Relaxed structures: amorphous Hf90Al5Si5 oxynitride with 50% N

A learned potential made each cell by melting and quenching, and DFT then relaxed it at 0 K.

A cell of the glass, with its volume free (Al2Hf34N30O30Si2), relaxed in r2SCAN+rVV10:
98
Lattice="10.7712 0 0 0 10.7712 0 0 0 10.7712" pbc="T T T"
Hf 10.436 2.875 0.223
Hf 8.319 5.828 0.232
N 6.969 7.789 0.188
Hf 7.545 1.153 0.269
Hf 5.704 3.948 0.293
N 1.2 9.146 0.546
O 1.632 3.435 0.612
Hf 2.795 5.218 0.697
O 9.515 7.321 1.038
N 9.517 4.374 1.177
N 1.197 6.412 1.24
Hf 8.261 9.015 1.231
Hf 4.895 10.635 1.17
Hf 5.365 7.019 1.343
O 10.619 1.267 1.383
N 6.707 2.513 1.522
N 6.691 5.419 1.57
O 4.114 3.923 1.695
Al 0.315 10.394 1.72
N 6.884 10.472 2.006
Hf 2.029 7.977 2.348
N 3.512 6.541 2.408
Hf 0.002 5.31 2.502
N 4.27 1.305 2.649
O 9.832 9.507 2.661
N 4.381 9.294 2.776
O 1.552 10.075 3
O 7.783 7.946 3.123
Hf 6.483 1.897 3.42
Hf 3.373 3.177 3.377
N 1.28 4.049 3.563
Hf 7.263 5.547 3.562
Hf 3.228 0.014 3.743
O 5.666 6.916 3.721
Hf 6.339 9.249 3.689
N 9.276 5.804 3.919
N 0.896 7.142 3.858
Si 4.14 6.386 3.995
Hf 9.739 7.901 3.978
O 7.648 3.547 4.067
N 7.386 0.299 4.586
O 5.027 2.721 4.619
N 3.76 4.874 4.65
O 10.04 2.215 4.835
Si 0.779 2.956 4.843
N 2.164 1.893 4.917
O 3.45 7.393 5.161
Hf 1.8 5.64 5.274
Hf 9.424 0.264 5.538
Hf 9.07 4.333 5.45
O 7.149 5.56 5.611
O 5.898 8.987 5.637
O 3.735 10.525 5.659
N 9.549 8.833 5.773
N 0.36 4.214 6.017
Hf 6.529 0.097 6.435
Hf 4.369 3.414 6.449
Hf 4.132 8.684 6.631
Hf 2.251 0.739 6.74
N 0.277 0.165 6.793
O 1.113 6.827 6.784
O 9.281 6.157 7.014
Hf 0.705 8.802 6.961
N 5.917 1.893 7.074
O 2.735 4.765 7.104
N 8.37 0.469 7.329
O 8.336 3.938 7.283
Al 9.004 7.891 7.379
O 5.35 4.769 7.537
Hf 7.186 5.688 7.614
N 3.298 2.079 7.811
N 2.513 9.502 7.763
O 5.263 10.009 7.881
O 7.378 7.74 8.046
Hf 0.402 5.202 8.061
O 4.684 7.42 8.095
Hf 7.68 2.382 8.227
N 10.299 8.675 8.565
Hf 3.726 5.708 8.677
Hf 9.939 0.128 8.851
Hf 5.01 1.094 8.926
O 0.579 3.434 9.04
O 1.08 0.693 9.392
N 1.836 6.178 9.411
Hf 5.908 8.655 9.443
O 9.86 5.936 9.517
O 7.162 4.969 9.576
N 9.075 1.879 9.694
Hf 2.337 2.434 9.655
N 6.317 2.412 9.733
O 3.767 3.877 9.829
Hf 2.471 9.905 9.879
N 6.215 10.577 10.164
N 3.531 0.822 10.448
Hf 0.349 7.35 10.38
N 4.554 6.036 10.61
O 9.07 10.2 10.64
O 4.188 8.908 10.672

A cell of the glass, with its volume free (Al2Hf34N30O30Si2), relaxed in r2SCAN+rVV10:
98
Lattice="10.7376 0 0 0 10.7376 0 0 0 10.7376" pbc="T T T"
O 7.802 5.627 0.12
N 7.11 9.131 0.1
N 4.164 9.826 0.164
N 4.812 7.089 0.492
N 8.927 0.419 0.829
O 6.548 1.652 0.802
O 0.193 2.989 0.785
Hf 9.589 4.554 0.799
O 5.57 4.427 0.926
O 2.876 4.125 1.013
N 1.416 0.411 1.059
Hf 4.804 0.787 1.239
Hf 8.744 9.075 1.439
Hf 6.418 6.308 1.54
N 1.916 8.094 1.471
Hf 1.755 2.498 1.899
Hf 3.994 8.622 1.868
N 0.235 5.626 2.003
Si 1.295 9.719 2.176
O 8.627 3.733 2.337
Hf 8.054 1.867 2.36
N 3.725 2.059 2.396
O 8.058 7.104 2.391
Hf 4.274 4.182 2.532
Al 1.744 6.567 2.644
N 10.477 9.335 2.639
N 5.121 10.387 2.797
O 5.506 7.842 2.993
N 3.406 5.985 3.196
O 7.857 9.62 3.278
O 6.092 5.253 3.364
N 2.501 9.827 3.402
Si 0.024 4.939 3.571
N 6.478 2.244 3.734
N 0.999 3.438 3.707
Al 6.234 9.306 3.916
N 9.218 1.196 3.97
Hf 4.646 1.216 4.274
O 1.115 6.094 4.336
Hf 7.734 6.466 4.344
Hf 9.604 9.804 4.431
O 3.897 3.351 4.492
N 9.472 5.256 4.661
Hf 4.442 7.107 4.829
Hf 10.56 2.29 5.132
O 8.965 7.881 5.085
Hf 5.803 3.902 5.153
O 6.036 10.538 5.268
Hf 7.532 1.285 5.434
N 6.339 7.868 5.355
Hf 2.216 9.922 5.396
Hf 2.485 4.569 5.484
Hf 10.634 6.954 5.818
N 0.402 8.963 5.942
O 3.541 0.738 6.004
N 7.118 5.217 5.954
N 4.395 5.453 6.024
N 3.344 8.353 6.015
N 0.783 0.847 6.145
N 8.58 10.398 6.244
N 5.885 2.29 6.336
O 8.877 2.526 6.338
O 0.321 3.909 6.359
Hf 8.84 4.483 6.689
O 1.675 6.104 6.755
Hf 7.246 8.962 6.916
O 2.618 3.606 7.221
N 9.902 6.076 7.537
Hf 10.194 10.14 7.528
Hf 5.829 5.748 7.631
Hf 5.024 0.966 7.684
Hf 1.81 1.839 7.715
Hf 2.699 7.485 7.808
O 9.038 8.582 8.087
Hf 0.824 4.835 8.287
N 6.069 10.027 8.284
O 7.696 4.768 8.445
O 6.916 7.354 8.393
O 4.487 7.14 8.54
O 8.969 0.64 8.821
N 3.301 1.008 8.849
O 0.68 0.423 8.938
O 0.559 2.94 8.907
N 5.094 4.488 9.012
O 6.243 1.868 9.096
N 1.619 8.633 9.13
Hf 8.761 6.796 9.157
N 2.159 5.965 9.419
Hf 5.513 8.574 9.765
O 10.385 5.561 9.926
Hf 7.413 0.336 9.997
Hf 6.724 3.658 9.97
Hf 2.316 10.384 10.011
Hf 10.211 1.491 10.297
O 8.684 2.986 10.344
Hf 3.904 5.401 10.322
Hf 0.927 7.272 10.53
O 9.736 7.93 10.672

A cell of the glass, with its volume free (Al2Hf34N30O30Si2), relaxed in r2SCAN+rVV10:
98
Lattice="10.7505 0 0 0 10.7505 0 0 0 10.7505" pbc="T T T"
O 3.038 5.037 0.104
Hf 6.317 3.495 0.164
Hf 4.594 6.229 0.217
Hf 8.298 1.108 0.315
Hf 1.396 6.439 0.319
O 9.845 2.358 0.558
O 7.909 8.015 0.566
N 0.623 4.643 0.823
O 10.684 7.737 0.941
Hf 0.546 0.815 1.138
O 8.281 4.78 1.129
Hf 6.418 9.118 1.124
Hf 2.389 3.522 1.282
O 4.361 10.336 1.254
N 9.512 10.329 1.302
O 5.003 7.741 1.423
N 6.958 2.257 1.561
O 5.236 4.969 1.68
Hf 3.093 8.756 1.874
O 2.208 6.913 2.115
Hf 9.878 4.085 2.176
N 1.501 10.03 2.198
O 3.622 2.038 2.331
N 0.874 2.345 2.613
Hf 10.373 8.938 2.716
O 6.661 9.77 2.944
O 2.616 4.516 3.13
Hf 4.582 0.395 3.281
O 8.718 7.98 3.425
Hf 7.078 2.924 3.46
N 10.426 5.505 3.534
N 9.068 2.655 3.567
Hf 5.286 5.67 3.678
N 3.705 9.204 3.713
Si 10.508 1.833 3.849
O 7.318 4.973 3.915
Si 7.346 8.652 4.038
Hf 2.525 2.739 4.129
Hf 1.622 6.2 4.092
N 10.49 0.137 4.156
O 6.155 1.289 4.234
N 6.161 7.463 4.192
O 5.177 3.746 4.42
N 0.873 8.178 4.475
Hf 1.905 9.999 4.468
N 3.204 0.92 4.745
Hf 8.979 5.83 4.873
O 0.636 2.472 5.1
N 3.703 6.313 5.097
N 7.862 9.638 5.336
Al 9.304 0.031 5.547
Hf 4.813 8.023 5.728
O 1.157 5.401 5.901
Hf 6.596 0.425 6.043
O 2.888 3.464 6.005
O 4.945 10.034 5.96
O 8.4 1.483 6.248
N 9.572 7.296 6.235
O 9.546 4.494 6.416
Al 0.463 8.405 6.374
Hf 4.913 3.549 6.463
N 2.014 9.763 6.688
N 6.599 7.456 6.821
Hf 3.432 0.559 6.88
Hf 0.929 3.422 6.881
O 10.114 9.916 6.905
O 6.766 4.36 6.992
N 5.304 1.698 7.154
Hf 2.767 5.915 7.174
Hf 8.156 8.527 7.279
O 1.898 1.658 7.595
Hf 8.42 3.213 7.747
Hf 10.271 6.11 7.82
N 4.094 7.465 7.767
N 4.249 4.738 7.948
N 1.212 7.418 7.884
O 7.029 10.304 7.883
Hf 5.842 5.988 7.971
N 10.293 2.374 8.157
Hf 0.348 0.425 8.258
N 1.185 4.744 8.496
Hf 2.661 8.732 8.591
N 3.965 10.603 8.9
Hf 5.937 0.847 8.962
N 9.142 7.581 8.989
N 9.155 4.748 9.133
O 9.315 0.101 9.422
N 7.358 2.387 9.484
Hf 0.051 3.587 9.787
N 1.07 9.991 9.84
N 6.31 5.722 9.973
Hf 9.886 9.108 10.292
O 4.776 2.212 10.374
Hf 8.254 6.179 10.422
O 2.994 7.702 10.479
Hf 3.398 0.801 10.589
O 6.701 10.583 10.609
N 1.759 2.046 10.669

A cell of the glass, with its volume free (Al2Hf34N30O30Si2), relaxed in r2SCAN+rVV10:
98
Lattice="10.6545 0 0 0 10.6545 0 0 0 10.6545" pbc="T T T"
N 6.53 0.885 0.021
O 9.571 1.493 0.126
O 6.373 5.849 0.137
N 1.09 10.047 0.056
N 5.145 3.244 0.412
N 9.084 6.984 0.414
N 6.735 8.715 0.457
Al 9.98 3.101 0.795
N 8.368 4.076 1.026
Hf 8.179 0.228 1.132
Hf 2.378 0.691 1.14
Hf 10.503 8.522 1.091
Hf 3.201 3.724 1.212
Hf 2.934 6.868 1.203
N 4.171 10.463 1.372
Hf 5.363 1.49 1.741
Hf 6.477 4.343 1.719
Hf 6.062 7.29 1.794
O 4.654 5.407 2.002
O 0.586 2.856 2.117
Hf 9.181 5.68 2.144
O 9.731 10.027 2.325
O 1.535 7.941 2.399
N 3.519 2.211 2.557
N 2.303 5.016 2.616
O 6.778 0.326 2.707
O 8.895 1.857 2.726
N 4.269 7.722 2.792
O 9.712 7.544 2.941
N 1.752 0.187 3.01
N 7.32 5.907 3
O 6.327 2.88 3.071
O 7.087 8.46 3.103
Si 1.015 4.02 3.304
Hf 10.425 0.787 3.516
Hf 2.914 9.133 3.463
N 10.426 5.107 3.631
Hf 4.022 5.723 4.06
Hf 0.73 6.957 4.18
Hf 6.066 9.786 4.178
Hf 2.797 1.474 4.373
Hf 7.761 2.233 4.433
Hf 8.209 7.462 4.475
N 1.372 2.99 4.677
O 4.139 10.294 4.715
N 2.037 8.393 5.088
N 9.114 0.74 5.206
O 6.488 0.824 5.234
N 2.291 5.806 5.188
O 0.984 0.479 5.349
O 4.296 4.069 5.293
O 4.776 7.075 5.472
N 10.052 7.808 5.536
O 9.241 3.289 5.736
N 7.198 8.922 5.698
O 6.695 3.406 5.891
Hf 2.45 4.028 6.235
O 7.753 6.293 6.184
N 3.535 1.754 6.406
Hf 10.586 1.852 6.517
Al 5.1 2.887 6.549
Hf 0.934 9.406 6.513
Hf 7.862 0.071 6.724
Hf 3.079 7.084 6.717
Hf 8.093 4.429 6.887
Hf 4.456 10.628 7.133
Hf 6.308 7.588 7.237
O 3.029 9.121 7.298
Hf 9.581 7.454 7.484
O 6.119 1.328 7.565
O 1.172 3.098 7.577
O 9.495 9.576 7.563
O 2.324 5.421 7.746
O 9.077 1.428 7.898
N 1.121 0.427 7.973
O 9.75 5.448 8.044
N 4.729 6.634 8.031
N 0.937 7.764 8.065
O 5.903 9.424 8.056
N 4.404 3.39 8.288
Hf 2.623 1.926 8.57
N 7.179 4.107 8.713
N 7.818 7.359 8.713
N 3.761 0.253 9.066
Hf 10.17 0.211 9.274
Hf 6.097 2.417 9.317
Hf 1.05 5.723 9.277
Hf 4.898 5.197 9.354
Hf 2.253 8.988 9.374
Hf 8.542 5.255 9.88
Si 8.058 8.13 10.232
Hf 5.164 9.771 10.288
N 10.555 4.497 10.382
O 3.024 5.298 10.366
N 9.083 9.5 10.369
O 2.294 2.383 10.535
N 3.794 8.141 10.468
O 1.243 7.272 10.642

A cell of the glass, with its volume free (AlHf36N31O31Si2), relaxed in r2SCAN+rVV10:
101
Lattice="10.8307 0 0 0 10.8307 0 0 0 10.8307" pbc="T T T"
Hf 9.864 2.522 0.23
O 6.028 1.049 0.343
O 9.336 4.699 0.268
O 0.833 1.513 0.359
Al 7.737 0.487 0.577
Hf 2.13 6.242 0.558
O 5.366 9.192 0.671
Si 9.385 8.919 1.049
N 2.885 10.667 0.955
Hf 2.101 3.115 1.169
O 3.277 4.714 1.428
N 7.099 4.381 1.468
N 7.956 9.747 1.625
Hf 4.511 0.91 1.747
N 8.6 1.682 1.74
Hf 3.316 8.811 1.791
O 0.217 3.317 1.872
Hf 5.233 5.183 1.923
O 9.596 7.486 1.938
N 10.595 9.814 1.912
N 4.738 7.187 1.981
Hf 8.655 5.62 2.083
N 1.838 7.157 2.336
Hf 1.298 0.276 2.455
Hf 6.374 8.652 2.495
N 2.762 1.913 2.685
O 5.296 2.637 2.692
Hf 7.389 2.863 3.02
O 7.07 6.615 3.056
N 5.037 10.27 3.071
Hf 8.921 0.039 3.349
Hf 0.327 8.232 3.389
N 9.125 4.215 3.483
N 2.129 9.587 3.477
O 1.848 4.466 3.734
Hf 0.194 3.276 3.873
N 4.54 4.995 3.881
Hf 2.95 6.269 3.939
N 10.806 1.198 4.096
Hf 3.605 3.162 4.101
N 7.551 1.25 4.286
N 7.267 9.261 4.45
O 6.804 4.188 4.748
O 10.047 6.749 4.738
Hf 6.029 0.057 4.761
N 10.157 9.616 4.827
Hf 5.982 6.237 4.943
N 4.321 7.549 5.099
O 1.54 7.593 5.064
O 4.802 2.146 5.433
Hf 8.61 4.828 5.441
Hf 2.889 9.107 5.444
O 2.115 2.593 5.547
Si 0.017 0.19 5.572
Hf 8.687 8.306 5.648
O 10.563 4.138 5.776
O 2.613 5.544 5.985
N 7.744 6.576 6.016
O 4.38 10.492 6.093
O 1.624 10.752 6.072
Hf 0.657 6.048 6.187
O 8.076 3.301 6.703
Hf 5.948 3.497 6.733
Hf 3.145 1.439 6.757
N 5.481 5.393 6.825
N 9.998 0.835 7
Hf 3.873 6.53 7.142
Hf 0.192 2.692 7.377
N 3.191 8.5 7.541
O 8.586 9.037 7.546
N 0.114 7.011 7.818
N 4.263 2.894 7.88
O 1.068 4.548 7.86
Hf 5.039 9.791 7.917
N 6.406 0.581 7.961
Hf 8.19 1.877 8.186
N 1.81 1.943 8.33
O 5.94 8.142 8.726
O 8.533 5.725 8.839
Hf 9.822 10.179 8.804
O 3.875 0.193 8.885
Hf 2.742 3.799 8.914
O 3.09 5.86 8.878
Hf 1.638 8.024 8.932
N 9.881 3.14 8.977
N 6.776 3.181 9.033
Hf 8.007 7.643 8.981
N 0.945 9.893 9.181
Hf 5.312 1.791 9.344
Hf 10.515 5.29 9.27
Hf 2.1 0.497 9.931
N 8.863 0.815 9.944
N 9.221 8.726 10.189
Hf 7.209 4.803 10.253
O 0.533 6.779 10.383
O 3.48 2.434 10.533
O 1.355 4.337 10.462
O 5.237 5.349 10.586
Hf 5.097 7.452 10.564
N 3.039 7.893 10.634
O 7.203 6.92 10.752

A cell of the glass, with its volume free (Al2Hf34N30O30Si2), relaxed in r2SCAN+rVV10:
98
Lattice="10.653 0 0 0 10.653 0 0 0 10.653" pbc="T T T"
Hf 0.472 9.17 0.055
Hf 3.658 4.917 0.255
O 5.975 8.566 0.396
Hf 9.254 1.203 0.471
N 3.022 2.974 0.477
N 8.393 3.264 0.587
O 7.614 6.35 0.642
Hf 3.975 9.095 0.665
Hf 4.565 1.665 0.76
N 9.464 8.393 1.083
N 10.401 5.234 1.233
O 0.363 0.185 1.444
Hf 6.751 4.517 1.475
Hf 7.46 9.51 1.542
Hf 1.618 1.866 1.575
O 1.806 8.492 1.679
N 3.146 0.389 1.944
Si 9.254 3.901 2.016
O 5.732 0.066 2.09
O 2.818 5.517 2.068
N 5.333 3.046 2.163
N 8.524 0.462 2.355
Hf 9.212 7.05 2.599
O 4.388 8.325 2.65
N 10.627 2.939 2.66
O 5.572 5.658 2.705
Hf 1.044 4.819 2.815
N 8.421 5.189 2.947
O 7.298 7.995 2.977
Hf 0.605 9.615 3.09
Hf 6.498 1.679 3.236
N 8.024 2.954 3.2
Hf 2.662 7.297 3.299
O 2.54 3.214 3.372
Hf 3.98 10.219 3.633
N 0.629 6.555 3.744
Al 5.859 7.16 3.746
Hf 4.389 4.268 3.792
Hf 9.433 1.568 3.883
O 9.795 8.546 3.993
N 2.249 9.063 4.327
N 0.641 0.646 4.397
N 3.806 6.161 4.589
O 5.566 0.458 4.656
N 5.858 3.173 4.817
Hf 7.687 4.269 4.78
Hf 1.836 2.333 5.03
O 7.964 0.558 5.096
O 3.238 0.902 5.059
O 6.685 6.136 5.081
O 5.358 8.425 5.1
Al 10.404 7.345 5.211
N 9.229 2.981 5.623
O 1.082 4.309 5.614
Hf 6.644 9.812 5.933
O 9.453 6.06 6.005
Hf 1.404 10.016 6.071
Hf 4.938 1.924 6.233
N 3.378 3.294 6.238
O 8.115 8.418 6.211
Hf 4.129 7.167 6.34
O 0.182 8.442 6.512
O 10.204 0.286 6.939
Hf 8.424 1.527 6.857
Si 2.196 4.297 6.915
Hf 7.512 6.641 6.923
Hf 9.929 4.338 7.064
O 7.692 4.614 7.214
N 2.886 8.512 7.221
N 5.185 10.557 7.246
O 2.682 5.834 7.275
N 2.119 0.717 7.503
N 6.57 2.201 7.618
O 5.591 6.846 7.721
O 7.763 10.358 7.738
N 1.053 3.549 7.996
Hf 9.444 9.09 7.985
Hf 3.483 10.157 8.303
Hf 0.48 1.423 8.545
O 9.178 2.41 8.509
N 7.977 7.566 8.806
Hf 2.182 7.216 8.898
Hf 6.318 0.534 9.017
Hf 7.391 3.617 9.138
N 9.47 4.948 9.059
N 0.187 7.764 9.193
N 10.128 10.476 9.518
Hf 6.147 6.951 9.846
N 2.075 5.438 9.869
O 2.422 9.12 9.888
N 4.554 0.011 10.045
Hf 0.49 4.186 10.034
O 6.138 2.21 10.149
Hf 9.288 6.668 10.131
N 5.806 4.88 10.191
O 4.028 7.193 10.212
O 7.684 0.026 10.483
N 0.469 2.163 10.513
